Relaxed structures from a DFT study of O on C's site next to a vacancy of C in C (Fd-3m)

They can include metastable forms, forms that only their symmetry keeps from distorting, and reference structures, such as a clean host or a free molecule. Many lattices were held, and may come from another functional. Learned potentials proposed many of the starting structures, and made any amorphous part.

A supercell with the defect (214 C and 1 O atoms, charge -1, net moment 3 μB), relaxed in HSE06:
215
Lattice="0 0 10.6793 0 -10.6793 0 10.6793 0 0" pbc="T T T"
C 0.44 -10.242 0.442
C 4.004 -10.241 0.443
C 7.563 -10.234 0.445
C 2.215 -8.478 0.435
C 5.783 -8.46 0.446
C 9.337 -8.46 0.442
C 0.447 -6.674 0.432
C 3.97 -6.746 0.447
C 7.56 -6.673 0.446
C 9.349 -4.896 0.443
C 3.994 -3.119 0.444
C 7.565 -3.116 0.447
C 2.224 -1.34 0.444
C 5.79 -1.33 0.445
C 9.339 -1.333 0.445
C 5.769 -4.894 0.461
C 0.452 -3.119 0.451
C 3.112 -9.356 1.332
C 10.227 -9.352 1.331
C 6.674 -9.345 1.335
C 1.316 -7.596 1.322
C 4.892 -7.58 1.34
C 8.453 -7.564 1.333
O 3.035 -6.046 1.255
C 6.669 -5.783 1.337
C 10.242 -5.784 1.327
C 4.904 -3.982 1.35
C 8.457 -4.006 1.334
C 3.114 -2.227 1.334
C 6.687 -2.213 1.337
C 10.228 -2.219 1.33
C 1.333 -0.45 1.333
C 4.896 -0.446 1.335
C 8.454 -0.442 1.334
C 1.289 -3.944 1.373
C 2.223 -10.241 2.224
C 5.787 -10.236 2.226
C 9.343 -10.236 2.223
C 0.435 -8.469 2.218
C 4.007 -8.471 2.227
C 7.563 -8.452 2.225
C 2.227 -6.746 2.19
C 5.779 -6.668 2.225
C 9.349 -6.672 2.219
C 0.466 -4.888 2.199
C 7.567 -4.893 2.226
C 2.224 -3.119 2.214
C 5.806 -3.09 2.226
C 9.348 -3.116 2.223
C 0.445 -1.337 2.224
C 4.005 -1.334 2.225
C 7.572 -1.329 2.225
C 4.153 -4.735 2.373
C 1.333 -9.35 3.112
C 4.897 -9.35 3.117
C 8.455 -9.343 3.114
C 3.12 -7.581 3.112
C 6.672 -7.561 3.115
C 10.237 -7.566 3.107
C 1.366 -5.781 3.073
C 4.911 -5.762 3.131
C 8.457 -5.784 3.114
C 3.13 -3.982 3.124
C 6.685 -3.998 3.119
C 10.237 -4.01 3.115
C 1.342 -2.22 3.119
C 4.9 -2.213 3.12
C 8.46 -2.224 3.115
C 3.115 -0.446 3.116
C 6.679 -0.443 3.116
C 10.235 -0.446 3.114
C 0.445 -10.236 4.004
C 4.006 -10.236 4.006
C 7.567 -10.232 4.005
C 2.226 -8.46 4.003
C 5.785 -8.453 4.005
C 9.346 -8.453 4.002
C 0.461 -6.675 3.984
C 4.006 -6.668 3.998
C 7.567 -6.673 4.005
C 2.241 -4.894 3.988
C 5.808 -4.892 4.027
C 9.347 -4.894 4.004
C 0.45 -3.116 4.001
C 4.006 -3.09 4.025
C 7.572 -3.112 4.008
C 2.225 -1.33 4.01
C 5.789 -1.329 4.008
C 9.348 -1.336 4.004
C 3.115 -9.345 4.894
C 6.675 -9.342 4.895
C 10.235 -9.344 4.892
C 1.339 -7.564 4.887
C 4.895 -7.561 4.892
C 8.456 -7.564 4.892
C 3.118 -5.783 4.889
C 6.686 -5.781 4.906
C 10.243 -5.784 4.884
C 1.341 -4.008 4.886
C 4.9 -3.998 4.904
C 8.459 -4.005 4.897
C 3.118 -2.213 4.907
C 6.678 -2.223 4.897
C 10.238 -2.227 4.894
C 1.335 -0.444 4.896
C 4.897 -0.443 4.899
C 8.456 -0.445 4.894
C 2.225 -10.234 5.783
C 5.785 -10.232 5.786
C 9.345 -10.235 5.784
C 0.445 -8.454 5.779
C 4.005 -8.452 5.783
C 7.565 -8.453 5.785
C 2.226 -6.673 5.78
C 5.786 -6.672 5.787
C 9.348 -6.675 5.779
C 0.45 -4.896 5.779
C 4.006 -4.893 5.787
C 7.571 -4.894 5.79
C 2.227 -3.116 5.784
C 5.788 -3.112 5.791
C 9.348 -3.115 5.785
C 0.446 -1.337 5.784
C 4.006 -1.329 5.792
C 7.566 -1.334 5.786
C 1.334 -9.346 6.669
C 4.894 -9.342 6.675
C 8.454 -9.345 6.674
C 3.113 -7.564 6.673
C 6.672 -7.564 6.676
C 10.234 -7.565 6.67
C 1.335 -5.785 6.672
C 4.893 -5.784 6.677
C 8.454 -5.784 6.674
C 3.114 -4.006 6.677
C 6.678 -4.005 6.679
C 10.236 -4.006 6.673
C 1.335 -2.227 6.674
C 4.895 -2.224 6.68
C 8.456 -2.226 6.676
C 3.114 -0.441 6.674
C 6.675 -0.445 6.676
C 10.234 -0.447 6.673
C 0.443 -10.236 7.561
C 4.004 -10.236 7.562
C 7.564 -10.234 7.565
C 2.222 -8.46 7.557
C 5.782 -8.453 7.566
C 9.342 -8.455 7.562
C 0.442 -6.676 7.56
C 3.999 -6.672 7.569
C 7.559 -6.675 7.568
C 2.223 -4.896 7.569
C 5.784 -4.894 7.567
C 9.34 -4.897 7.56
C 0.448 -3.119 7.567
C 4.003 -3.116 7.568
C 7.565 -3.115 7.568
C 2.225 -1.333 7.559
C 5.785 -1.335 7.568
C 9.345 -1.337 7.565
C 3.111 -9.352 8.447
C 1.333 -7.574 8.443
C 10.224 -5.783 8.444
C 3.11 -2.219 8.448
C 6.672 -9.344 8.454
C 10.231 -9.347 8.451
C 4.887 -7.566 8.457
C 8.45 -7.565 8.454
C 3.107 -5.784 8.463
C 6.664 -5.784 8.463
C 1.336 -4.009 8.461
C 4.895 -4.01 8.457
C 8.453 -4.006 8.456
C 6.674 -2.226 8.457
C 10.235 -2.229 8.455
C 1.333 -0.449 8.45
C 4.894 -0.445 8.455
C 8.453 -0.447 8.454
C 2.222 -10.242 9.339
C 5.784 -10.236 9.344
C 9.342 -10.236 9.343
C 0.44 -8.46 9.34
C 3.998 -8.468 9.334
C 7.559 -8.454 9.344
C 2.212 -6.673 9.346
C 9.34 -6.676 9.342
C 0.446 -4.906 9.345
C 7.559 -4.896 9.349
C 5.781 -3.116 9.349
C 9.347 -3.119 9.347
C 0.445 -1.34 9.344
C 4.004 -1.336 9.344
C 7.564 -1.337 9.345
C 5.764 -6.674 9.36
C 3.979 -4.887 9.365
C 2.232 -3.118 9.351
C 1.328 -9.358 10.227
C 4.892 -9.35 10.232
C 8.449 -9.346 10.233
C 3.102 -7.596 10.215
C 6.667 -7.564 10.238
C 10.223 -7.575 10.233
C 1.264 -5.845 10.164
C 8.452 -5.785 10.235
C 6.666 -4.008 10.24
C 10.241 -4.009 10.235
C 3.153 -3.944 10.188
C 1.335 -2.23 10.235
C 4.899 -2.219 10.241
C 8.454 -2.228 10.234
C 3.113 -0.45 10.233
C 6.676 -0.444 10.234
C 10.231 -0.449 10.232
C 4.853 -5.781 10.266

A supercell with the defect (214 C and 1 O atoms, charge -1, net moment 1 μB), relaxed in HSE06:
215
Lattice="0 0 10.6793 0 -10.6793 0 10.6793 0 0" pbc="T T T"
C 0.44 -10.242 0.441
C 4.004 -10.24 0.443
C 7.563 -10.233 0.444
C 2.215 -8.478 0.434
C 5.783 -8.46 0.446
C 9.337 -8.459 0.442
C 0.447 -6.673 0.432
C 3.97 -6.746 0.447
C 7.56 -6.673 0.446
C 9.348 -4.895 0.443
C 3.994 -3.119 0.444
C 7.565 -3.115 0.447
C 2.224 -1.34 0.443
C 5.79 -1.33 0.445
C 9.339 -1.333 0.445
C 5.769 -4.894 0.46
C 0.452 -3.118 0.451
C 3.112 -9.356 1.332
C 10.227 -9.352 1.331
C 6.674 -9.345 1.335
C 1.316 -7.595 1.322
C 4.892 -7.58 1.34
C 8.453 -7.563 1.333
O 3.035 -6.046 1.255
C 6.669 -5.783 1.337
C 10.242 -5.784 1.327
C 4.904 -3.981 1.35
C 8.457 -4.006 1.334
C 3.114 -2.227 1.334
C 6.687 -2.212 1.337
C 10.228 -2.219 1.329
C 1.333 -0.449 1.333
C 4.896 -0.446 1.335
C 8.454 -0.441 1.334
C 1.289 -3.944 1.372
C 2.223 -10.24 2.223
C 5.787 -10.236 2.226
C 9.342 -10.235 2.223
C 0.435 -8.468 2.218
C 4.007 -8.47 2.227
C 7.563 -8.452 2.224
C 2.227 -6.746 2.189
C 5.779 -6.667 2.225
C 9.349 -6.672 2.219
C 0.466 -4.887 2.199
C 7.567 -4.893 2.226
C 2.224 -3.119 2.213
C 5.806 -3.09 2.226
C 9.348 -3.116 2.223
C 0.445 -1.336 2.224
C 4.005 -1.334 2.224
C 7.572 -1.329 2.225
C 4.154 -4.735 2.374
C 1.333 -9.35 3.112
C 4.897 -9.35 3.117
C 8.455 -9.342 3.113
C 3.12 -7.58 3.111
C 6.672 -7.561 3.115
C 10.237 -7.565 3.107
C 1.366 -5.781 3.073
C 4.911 -5.762 3.131
C 8.457 -5.784 3.113
C 3.13 -3.982 3.124
C 6.685 -3.998 3.119
C 10.237 -4.01 3.114
C 1.341 -2.22 3.119
C 4.9 -2.213 3.12
C 8.46 -2.224 3.115
C 3.115 -0.446 3.116
C 6.679 -0.442 3.116
C 10.235 -0.445 3.113
C 0.444 -10.236 4.004
C 4.006 -10.236 4.006
C 7.566 -10.232 4.005
C 2.226 -8.46 4.003
C 5.785 -8.453 4.004
C 9.346 -8.453 4.002
C 0.461 -6.674 3.984
C 4.005 -6.667 3.998
C 7.567 -6.672 4.005
C 2.241 -4.894 3.988
C 5.808 -4.891 4.027
C 9.347 -4.894 4.003
C 0.45 -3.116 4.001
C 4.006 -3.09 4.025
C 7.571 -3.112 4.007
C 2.225 -1.33 4.01
C 5.788 -1.329 4.008
C 9.348 -1.335 4.004
C 3.115 -9.345 4.894
C 6.675 -9.342 4.895
C 10.234 -9.344 4.892
C 1.339 -7.564 4.887
C 4.895 -7.56 4.892
C 8.456 -7.564 4.892
C 3.118 -5.783 4.889
C 6.686 -5.781 4.906
C 10.243 -5.784 4.884
C 1.341 -4.007 4.886
C 4.899 -3.998 4.904
C 8.459 -4.004 4.897
C 3.117 -2.212 4.907
C 6.677 -2.223 4.897
C 10.238 -2.226 4.893
C 1.335 -0.443 4.895
C 4.896 -0.442 4.898
C 8.456 -0.444 4.894
C 2.225 -10.233 5.782
C 5.785 -10.232 5.786
C 9.345 -10.234 5.783
C 0.445 -8.454 5.779
C 4.005 -8.451 5.783
C 7.565 -8.453 5.784
C 2.226 -6.673 5.78
C 5.785 -6.672 5.787
C 9.348 -6.675 5.779
C 0.45 -4.895 5.779
C 4.006 -4.893 5.786
C 7.57 -4.894 5.79
C 2.227 -3.115 5.784
C 5.788 -3.112 5.791
C 9.348 -3.115 5.785
C 0.446 -1.336 5.784
C 4.006 -1.329 5.792
C 7.566 -1.334 5.786
C 1.334 -9.346 6.669
C 4.894 -9.342 6.674
C 8.454 -9.344 6.673
C 3.113 -7.563 6.672
C 6.672 -7.563 6.676
C 10.234 -7.565 6.67
C 1.335 -5.785 6.672
C 4.893 -5.784 6.677
C 8.454 -5.783 6.674
C 3.114 -4.006 6.677
C 6.677 -4.004 6.679
C 10.236 -4.006 6.673
C 1.335 -2.227 6.674
C 4.895 -2.224 6.679
C 8.456 -2.225 6.676
C 3.114 -0.441 6.673
C 6.675 -0.444 6.676
C 10.234 -0.446 6.673
C 0.443 -10.236 7.561
C 4.003 -10.235 7.562
C 7.564 -10.234 7.565
C 2.222 -8.459 7.556
C 5.782 -8.452 7.566
C 9.342 -8.454 7.562
C 0.442 -6.676 7.559
C 3.999 -6.671 7.568
C 7.559 -6.674 7.568
C 2.223 -4.895 7.568
C 5.783 -4.893 7.567
C 9.34 -4.897 7.56
C 0.447 -3.119 7.567
C 4.003 -3.116 7.568
C 7.565 -3.115 7.567
C 2.225 -1.333 7.559
C 5.784 -1.335 7.567
C 9.345 -1.337 7.565
C 3.111 -9.352 8.447
C 1.333 -7.574 8.443
C 10.224 -5.782 8.443
C 3.11 -2.218 8.448
C 6.672 -9.344 8.454
C 10.231 -9.347 8.451
C 4.887 -7.565 8.457
C 8.45 -7.565 8.454
C 3.107 -5.784 8.462
C 6.664 -5.784 8.463
C 1.336 -4.008 8.46
C 4.895 -4.01 8.457
C 8.453 -4.006 8.456
C 6.674 -2.226 8.457
C 10.235 -2.228 8.454
C 1.332 -0.449 8.45
C 4.894 -0.445 8.455
C 8.453 -0.446 8.454
C 2.222 -10.242 9.339
C 5.784 -10.236 9.343
C 9.341 -10.236 9.342
C 0.44 -8.459 9.34
C 3.998 -8.468 9.334
C 7.559 -8.454 9.344
C 2.212 -6.673 9.346
C 9.34 -6.676 9.341
C 0.445 -4.906 9.344
C 7.559 -4.895 9.349
C 5.781 -3.116 9.349
C 9.347 -3.119 9.346
C 0.445 -1.34 9.344
C 4.004 -1.336 9.344
C 7.564 -1.336 9.345
C 5.764 -6.674 9.36
C 3.979 -4.887 9.365
C 2.231 -3.118 9.351
C 1.328 -9.357 10.227
C 4.892 -9.35 10.232
C 8.449 -9.346 10.233
C 3.102 -7.595 10.215
C 6.667 -7.564 10.238
C 10.223 -7.574 10.232
C 1.264 -5.844 10.163
C 8.452 -5.785 10.235
C 6.666 -4.007 10.24
C 10.24 -4.008 10.235
C 3.152 -3.944 10.188
C 1.335 -2.23 10.234
C 4.899 -2.219 10.24
C 8.454 -2.227 10.234
C 3.113 -0.449 10.232
C 6.675 -0.443 10.234
C 10.231 -0.449 10.232
C 4.853 -5.78 10.266
